Relaxed structures: C2/c SrGa4O7(100) on Pnnm RuAs2(010)

1 cell of SrGa4O7(100) on 3 of RuAs2(010), with [001] along [100]; the film is strained by −2.6% and −4.9% in the plane and +3.4% along its normal. The learned potential PET-MAD placed the film on the substrate, for up to three pairs of terminations. DFT then relaxed up to 6 Å on each side of the interface, with the rest of the substrate held and the rest of the film rigid, and the same atoms of each slab alone.

The strained slab of C2/c SrGa4O7(100) alone (24 Ga, 42 O and 6 Sr atoms), relaxed in r2SCAN+rVV10:
72
Lattice="0 5.4274 0 -8.975 0 0 0 0 32" pbc="T T F"
O -4.679 1.514 6.876
O -8.893 4.217 7.101
Ga -3.184 2.251 7.235
O -5.899 4.181 7.22
O -7.623 1.465 7.326
Ga -6.154 2.445 7.513
Ga -7.365 5.139 7.537
O -1.684 1.361 7.736
O -2.921 3.974 7.768
Ga -1.324 4.941 7.773
O -5.982 2.481 9.514
O -7.419 5.186 9.524
Ga -1.328 1.57 9.592
Ga -3.231 4.124 9.625
O -1.629 5.143 9.794
Ga -7.234 1.395 10.342
O -2.706 2.523 10.319
Ga -6.227 4.096 10.385
O -8.889 2.141 10.488
O -4.562 4.856 10.518
O -6.466 1.243 11.994
Sr -3.906 1.215 11.997
O -7.069 3.926 11.992
Sr -0.649 3.942 11.985
O -8.937 0.145 13.638
Ga -7.311 0.868 13.562
O -1.814 2.479 13.576
Ga -6.229 3.575 13.568
O -2.725 5.18 13.576
O -4.604 2.85 13.657
Ga -1.468 0.866 14.32
Ga -3.088 3.571 14.323
O -7.406 2.478 14.51
O -6.131 5.197 14.502
O -1.636 0.94 16.174
O -2.917 3.646 16.181
Ga -7.577 2.558 16.364
Ga -5.958 5.279 16.358
O -4.44 0.574 17.02
O -0.111 3.278 17.043
O -7.23 0.945 17.107
Ga -1.734 2.549 17.12
O -6.325 3.674 17.112
Ga -2.817 5.268 17.112
Sr -5.136 2.208 18.683
O -2.582 2.193 18.691
Sr -8.393 4.909 18.696
O -1.979 4.937 18.693
O -6.301 0.745 20.275
O -0.129 1.129 20.332
Ga -1.729 1.903 20.266
O -7.213 3.446 20.275
O -4.423 3.844 20.328
Ga -2.825 4.622 20.267
Ga -7.582 1.833 21.017
Ga -5.942 4.552 21.013
O -2.922 0.812 21.218
O -1.631 3.525 21.21
O -6.01 4.635 22.849
O -7.514 1.918 22.852
Ga -3.034 0.907 23.07
Ga -1.514 3.622 23.063
O -1.687 1.944 23.748
O -4.497 1.645 23.829
O -0.047 4.365 23.809
O -2.859 4.655 23.751
Ga -6.196 1.023 23.913
Ga -7.327 3.737 23.909
Sr -8.856 1.033 24.996
Sr -4.668 3.748 25.001
O -6.777 2.469 25.151
O -6.75 5.182 25.151

The interface (48 As, 24 Ga, 42 O, 24 Ru and 6 Sr atoms), relaxed in r2SCAN+rVV10:
144
Lattice="0 5.4274 0 -8.975 0 0 0 0 57.6" pbc="T T F"
As -8.973 4.524 6.807
As -5.981 4.524 6.807
As -2.989 4.524 6.807
Ru -7.478 2.789 7.75
Ru -4.487 2.789 7.75
Ru -1.495 2.789 7.75
As -8.968 0.959 8.463
As -5.976 0.959 8.463
As -2.985 0.959 8.463
As -7.473 3.649 9.932
As -4.481 3.649 9.932
As -1.489 3.649 9.932
Ru -8.969 0.01 10.746
Ru -5.977 0.01 10.746
Ru -2.985 0.01 10.746
As -7.473 1.773 11.575
As -4.481 1.773 11.575
As -1.49 1.773 11.575
As -5.983 4.502 13.005
As -2.992 4.502 13.005
As 0 4.502 13.005
Ru -7.479 2.714 13.831
Ru -4.487 2.714 13.831
Ru -1.496 2.714 13.831
As -5.983 0.925 14.658
As -2.992 0.925 14.658
As 0 0.925 14.658
As -7.479 3.639 16.101
As -4.487 3.639 16.101
As -1.496 3.639 16.101
Ru -5.983 0 16.928
Ru -2.992 0 16.928
Ru 0 0 16.928
As -7.479 1.789 17.755
As -4.487 1.789 17.755
As -1.496 1.789 17.755
As -5.983 4.502 19.197
As -2.992 4.502 19.197
As 0 4.502 19.197
Ru -7.479 2.714 20.024
Ru -4.487 2.714 20.024
Ru -1.496 2.714 20.024
As -5.983 0.925 20.851
As -2.992 0.925 20.851
As 0 0.925 20.851
As -7.479 3.639 22.294
As -4.487 3.639 22.294
As -1.496 3.639 22.294
Ru -5.983 0 23.12
Ru -2.992 0 23.12
Ru 0 0 23.12
As -7.479 1.789 23.948
As -4.487 1.789 23.948
As -1.496 1.789 23.948
As -8.971 4.476 25.377
As -5.978 4.489 25.397
As -2.996 4.494 25.381
Ru -7.471 2.718 26.208
Ru -4.486 2.708 26.221
Ru -1.497 2.715 26.205
As -2.991 0.91 27.038
As 0 0.931 27
As -5.975 0.934 27.054
As -7.45 3.645 28.506
As -4.492 3.646 28.517
As -1.494 3.667 28.47
Ru -3.014 0.044 29.226
Ru -8.929 0.079 29.162
Ru -5.982 0.096 29.225
As -1.495 1.77 30.059
As -7.471 1.802 30.207
As -4.457 1.822 30.176
O -3.245 5.06 31.412
Sr -0.995 4.157 31.929
O -5.743 3.231 32.494
O -7.838 5.35 32.617
Ga -3.041 1.174 32.696
Ga -4.227 4.104 32.692
O -8.621 2.785 33.164
O -1.533 0.485 33.434
O -2.904 2.94 33.422
Ga -7.16 3.844 33.413
Ga -8.8 1.078 33.639
O -4.362 0.259 33.685
Ga -2.478 2.957 35.349
O -7.067 3.959 35.295
O -8.403 1.206 35.431
Ga -4.129 0.246 35.522
O -0.958 3.667 36.035
O -2.82 1.361 36.142
O -3.742 4.021 36.138
Ga -8.322 2.887 36.217
Ga -7.191 0.117 36.276
O -5.592 0.875 36.355
O -7.487 2.634 37.82
Sr -4.927 2.605 37.822
O -8.09 5.317 37.818
Sr -1.67 5.332 37.81
O -3.746 1.143 39.402
Ga -8.332 2.258 39.387
O -2.835 3.869 39.401
Ga -7.25 4.965 39.393
O -0.983 1.535 39.464
O -5.625 4.24 39.483
Ga -2.489 2.256 40.145
Ga -4.109 4.961 40.148
O -7.152 1.16 40.327
O -8.427 3.868 40.336
O -2.658 2.33 41.999
O -3.938 5.036 42.006
Ga -6.979 1.242 42.183
Ga -8.598 3.948 42.189
O -5.461 1.964 42.845
Ga -3.838 1.231 42.938
O -8.251 2.335 42.933
Ga -2.755 3.939 42.946
O -1.131 4.668 42.868
O -7.346 5.064 42.937
O -3 0.9 44.519
Sr -0.44 0.871 44.521
Sr -6.157 3.598 44.509
O -3.603 3.583 44.516
O -5.536 0.062 45.754
Ga -3.91 0.693 46.065
O -7.411 2.229 46.138
Ga -2.795 3.322 46.128
O -8.301 4.863 46.212
O -1.185 2.553 46.321
Ga -6.964 0.58 46.702
Ga -8.641 3.261 47.001
O -2.838 4.96 46.99
O -4.003 2.25 47.099
O -6.687 0.524 48.504
Ga -2.402 5.13 48.769
O -0.683 0.3 48.887
Ga -3.963 2.409 49.009
O -8.235 3.255 48.96
O -2.518 3.469 49.417
Ga -8.057 5.071 49.427
Ga -6.86 2.012 49.66
O -3.274 0.908 49.786
O -5.458 3.056 49.77
Sr -1.111 1.979 50.503
O -7.82 0.909 50.807

The strained slab of C2/c SrGa4O7(100) alone (24 Ga, 42 O and 6 Sr atoms), relaxed in r2SCAN+rVV10:
72
Lattice="0 5.4274 0 -8.975 0 0 0 0 33.6" pbc="T T F"
O -3.274 5.3 7.163
Sr -1.015 4.229 7.467
O -5.64 3.153 8.199
O -7.833 5.298 8.18
Ga -4.24 4.201 8.312
O -8.581 2.733 8.534
Ga -3.041 1.136 8.552
O -2.863 2.957 8.997
Ga -7.143 3.796 8.956
O -1.44 0.48 9.083
Ga -8.698 1.08 9.202
O -4.416 0.26 9.463
O -7.091 3.961 10.862
O -8.258 1.255 10.978
Ga -2.451 2.946 10.963
Ga -4.141 0.197 11.269
O -0.933 3.659 11.633
O -2.794 1.339 11.74
Ga -8.298 2.891 11.841
O -3.692 3.971 11.814
Ga -7.195 0.087 11.905
O -5.567 0.72 12.211
Sr -1.682 5.335 13.443
O -7.5 2.637 13.453
Sr -4.939 2.609 13.456
O -8.102 5.32 13.451
O -3.758 1.146 15.035
Ga -8.344 2.262 15.02
O -2.847 3.873 15.034
Ga -7.262 4.969 15.026
O -0.995 1.539 15.097
O -5.637 4.244 15.116
Ga -2.501 2.26 15.778
Ga -4.121 4.965 15.781
O -7.164 1.163 15.96
O -8.439 3.872 15.969
O -2.67 2.334 17.632
O -3.95 5.04 17.639
Ga -6.991 1.245 17.816
Ga -8.61 3.952 17.822
O -5.473 1.968 18.478
O -1.143 4.672 18.501
Ga -3.85 1.235 18.571
O -8.263 2.339 18.566
Ga -2.767 3.943 18.579
O -7.358 5.068 18.57
Sr -6.169 3.602 20.142
O -3.615 3.587 20.149
O -3.012 0.904 20.151
Sr -0.452 0.875 20.154
O -5.548 0.066 21.387
Ga -3.922 0.697 21.698
O -7.423 2.233 21.771
Ga -2.807 3.325 21.761
O -8.313 4.867 21.845
O -1.197 2.556 21.954
Ga -6.976 0.584 22.335
Ga -8.653 3.265 22.634
O -2.85 4.964 22.623
O -4.015 2.253 22.732
O -6.699 0.528 24.137
Ga -2.414 5.133 24.402
O -0.696 0.303 24.52
Ga -3.975 2.413 24.642
O -8.247 3.259 24.593
O -2.53 3.473 25.05
Ga -8.069 5.075 25.06
Ga -6.872 2.015 25.293
O -3.286 0.911 25.419
O -5.47 3.06 25.402
Sr -1.123 1.982 26.136
O -7.832 0.913 26.44

The interface (48 As, 24 Ga, 42 O, 24 Ru and 6 Sr atoms), relaxed in r2SCAN+rVV10:
144
Lattice="0 5.4274 0 -8.975 0 0 0 0 57.6" pbc="T T F"
As -8.973 4.524 7.124
As -5.981 4.524 7.124
As -2.989 4.524 7.124
Ru -7.478 2.789 8.068
Ru -4.487 2.789 8.068
Ru -1.495 2.789 8.068
As -8.968 0.959 8.781
As -5.976 0.959 8.781
As -2.985 0.959 8.781
As -7.473 3.649 10.249
As -4.481 3.649 10.249
As -1.489 3.649 10.249
Ru -8.969 0.01 11.063
Ru -5.977 0.01 11.063
Ru -2.985 0.01 11.063
As -7.473 1.773 11.892
As -4.481 1.773 11.892
As -1.49 1.773 11.892
As -5.983 4.502 13.322
As -2.992 4.502 13.322
As 0 4.502 13.322
Ru -7.479 2.714 14.149
Ru -4.487 2.714 14.149
Ru -1.496 2.714 14.149
As -5.983 0.925 14.976
As -2.992 0.925 14.976
As 0 0.925 14.976
As -7.479 3.639 16.418
As -4.487 3.639 16.418
As -1.496 3.639 16.418
Ru -5.983 0 17.245
Ru -2.992 0 17.245
Ru 0 0 17.245
As -7.479 1.789 18.072
As -4.487 1.789 18.072
As -1.496 1.789 18.072
As -5.983 4.502 19.514
As -2.992 4.502 19.514
As 0 4.502 19.514
Ru -7.479 2.714 20.341
Ru -4.487 2.714 20.341
Ru -1.496 2.714 20.341
As -5.983 0.925 21.168
As -2.992 0.925 21.168
As 0 0.925 21.168
As -7.479 3.639 22.611
As -4.487 3.639 22.611
As -1.496 3.639 22.611
Ru -5.983 0 23.438
Ru -2.992 0 23.438
Ru 0 0 23.438
As -7.479 1.789 24.265
As -4.487 1.789 24.265
As -1.496 1.789 24.265
As -5.98 4.487 25.709
As -2.997 4.469 25.67
As -0.005 4.482 25.695
Ru -4.502 2.709 26.537
Ru -1.494 2.717 26.503
Ru -7.478 2.712 26.566
As -3.006 0.907 27.284
As -0.017 0.936 27.336
As -5.965 0.912 27.378
As -1.507 3.684 28.738
As -4.484 3.643 28.825
As -7.507 3.785 28.786
Ru -2.967 0.038 29.461
Ru -5.971 0.052 29.616
Ru -0.096 0.107 29.559
As -7.452 1.811 30.223
As -1.669 1.878 30.399
As -4.406 1.742 30.514
O -7.166 2.26 31.994
O -6.281 5.031 32.011
Sr -3.947 4.138 32.472
Sr -0.342 1.217 32.93
Ga -6.122 1.16 33.228
Ga -7.171 3.967 33.238
O -8.848 3.426 33.634
O -2.56 2.609 33.818
O -2.078 5.32 33.762
O -4.729 0.375 34.08
O -5.926 2.909 34.206
O -7.465 0.27 34.296
Ga -1.382 3.826 34.496
Ga -3.2 1.102 34.578
Ga -5.824 2.973 36.109
Ga -7.39 0.267 36.164
O -1.41 3.976 36.312
O -2.85 1.261 36.365
O -8.912 1.014 36.872
O -6.127 1.365 36.928
O -4.318 3.714 36.851
O -7.102 4.05 36.887
Ga -1.511 0.23 37.131
Ga -2.734 2.953 37.143
Sr -4.965 5.29 38.641
O -2.41 5.275 38.648
Sr -8.222 2.564 38.653
O -1.807 2.592 38.65
O -7.041 1.101 40.232
Ga -2.652 2.216 40.218
O -6.13 3.828 40.232
Ga -1.57 4.924 40.224
O -4.278 1.494 40.294
O -8.92 4.198 40.313
Ga -5.784 2.215 40.976
Ga -7.404 4.92 40.979
O -1.472 1.118 41.158
O -2.747 3.826 41.166
O -5.952 2.289 42.83
O -7.233 4.995 42.837
Ga -1.299 1.2 43.014
Ga -2.918 3.907 43.02
O -8.756 1.923 43.676
O -4.426 4.627 43.699
Ga -7.133 1.19 43.768
O -2.571 2.293 43.763
Ga -6.05 3.897 43.776
O -1.666 5.022 43.768
O -6.295 0.859 45.349
O -6.898 3.542 45.347
Sr -0.477 3.557 45.339
Sr -3.735 0.83 45.352
O -4.473 2.634 46.846
O -8.804 5.341 46.828
Ga -7.141 0.675 46.958
O -1.688 2.245 46.998
Ga -6.126 3.376 47.002
O -2.767 5.057 47.538
Ga -1.17 0.647 47.708
Ga -3.054 3.206 47.738
O -7.378 2.291 47.826
O -5.95 5.014 47.818
O -1.468 0.795 49.565
O -2.706 3.407 49.594
Ga -3.058 5.251 49.579
Ga -7.217 2.331 49.837
Ga -5.994 5.065 49.807
O -5.75 3.311 50.009
O -7.457 0.594 50.119
Ga -1.215 2.514 50.109
O -4.463 0.546 50.249
O -8.697 3.244 50.486

The strained slab of C2/c SrGa4O7(100) alone (24 Ga, 42 O and 6 Sr atoms), relaxed in r2SCAN+rVV10:
72
Lattice="0 5.4274 0 -8.975 0 0 0 0 32" pbc="T T F"
O -6.606 2.296 6.844
O -6.629 5.012 6.845
Sr -8.717 1.002 7.049
Sr -4.519 3.719 7.053
Ga -6.049 1.032 8.086
Ga -7.19 3.745 8.082
O -4.351 0.415 8.17
O -8.891 3.133 8.154
O -1.565 0.105 8.25
O -2.702 2.818 8.256
Ga -1.367 3.86 8.944
Ga -2.897 1.145 8.95
O -7.373 0.139 9.149
O -5.87 2.853 9.148
O -2.784 1.236 10.799
O -1.47 3.951 10.792
Ga -7.439 0.224 10.989
Ga -5.797 2.94 10.987
O -4.265 3.647 11.647
Ga -1.582 0.144 11.738
O -8.966 0.932 11.658
O -6.165 1.325 11.729
Ga -2.672 2.862 11.736
O -7.069 4.037 11.735
Sr -8.239 2.553 13.315
O -1.825 2.582 13.312
Sr -4.982 5.28 13.302
O -2.427 5.265 13.31
O -7.059 1.091 14.894
Ga -2.669 2.206 14.879
O -6.147 3.817 14.894
Ga -1.587 4.914 14.885
O -4.295 1.483 14.956
O -8.937 4.188 14.975
Ga -5.801 2.204 15.638
Ga -7.421 4.909 15.641
O -1.489 1.108 15.819
O -2.765 3.816 15.828
O -5.97 2.279 17.492
O -7.251 4.985 17.499
Ga -1.316 1.19 17.675
Ga -2.935 3.897 17.681
O -8.774 1.912 18.337
Ga -7.151 1.179 18.43
O -2.588 2.283 18.425
Ga -6.067 3.887 18.438
O -4.444 4.616 18.361
O -1.683 5.012 18.429
O -6.312 0.848 20.011
Sr -3.752 0.82 20.014
O -6.915 3.531 20.009
Sr -0.495 3.546 20.001
O -4.49 2.623 21.508
O -8.821 5.331 21.489
Ga -7.158 0.665 21.619
O -1.705 2.234 21.66
Ga -6.144 3.366 21.664
O -2.784 5.046 22.2
Ga -1.187 0.636 22.37
Ga -3.072 3.196 22.4
O -7.395 2.281 22.487
O -5.967 5.003 22.479
O -1.485 0.785 24.227
Ga -3.075 5.241 24.24
O -2.723 3.397 24.255
Ga -7.234 2.321 24.498
Ga -6.011 5.055 24.469
O -5.768 3.301 24.671
O -7.475 0.584 24.78
Ga -1.233 2.504 24.771
O -4.48 0.536 24.91
O -8.715 3.234 25.147
